Relaxed surfaces of MgO2 (Pa-3)

Miller indices refer to the conventional cell with roughly a = 4.8 Å. A slab's termination, or an adsorbate's site, needn't be the most stable one. Unless it was free, the lattice is the bulk crystal's, which may come from another functional.

A (100) slab (20 Mg and 40 O atoms), relaxed in r2SCAN with the first 24 atoms held:
60
Lattice="4.8343 0 0 0 4.8343 0 0 0 36.9331" pbc="T T F"
O 1.988 1.988 14.411
O 0.429 4.405 14.411
Mg 2.417 0 14.841
Mg 0 2.417 14.841
O 4.405 0.429 15.27
O 2.847 2.847 15.27
O 1.988 0.429 16.829
O 0.429 2.847 16.829
Mg 0 0 17.258
Mg 2.417 2.417 17.258
O 4.405 1.988 17.687
O 2.847 4.405 17.687
O 1.988 1.988 19.246
O 0.429 4.405 19.246
Mg 2.417 0 19.675
Mg 0 2.417 19.675
O 4.405 0.429 20.105
O 2.847 2.847 20.105
O 1.988 0.429 21.663
O 0.429 2.847 21.663
Mg 0 0 22.092
Mg 2.417 2.417 22.092
O 4.405 1.988 22.522
O 2.847 4.405 22.522
O 1.957 0.5 7.175
O 0.46 2.917 7.175
Mg 0.037 0.002 7.655
Mg 2.38 2.42 7.655
O 4.397 2.001 7.948
O 2.855 4.418 7.948
O 1.984 1.98 9.602
O 0.433 4.397 9.602
Mg 4.825 2.409 9.99
Mg 2.426 4.826 9.99
O 4.401 0.431 10.441
O 2.85 2.848 10.441
O 1.991 0.425 11.988
O 0.426 2.842 11.988
Mg 2.415 2.414 12.426
Mg 0.002 4.831 12.426
O 4.405 1.984 12.853
O 2.846 4.402 12.853
O 1.988 1.984 24.08
O 0.429 4.402 24.08
Mg 4.833 2.414 24.507
Mg 2.419 4.831 24.507
O 4.408 0.425 24.945
O 2.843 2.842 24.945
O 1.984 0.431 26.492
O 0.433 2.848 26.492
Mg 2.408 2.409 26.943
Mg 0.009 4.826 26.943
O 4.402 1.98 27.331
O 2.85 4.397 27.331
O 1.98 2.001 28.985
O 0.437 4.418 28.985
Mg 2.454 0.002 29.278
Mg 4.797 2.42 29.278
O 4.374 0.5 29.758
O 2.877 2.917 29.758
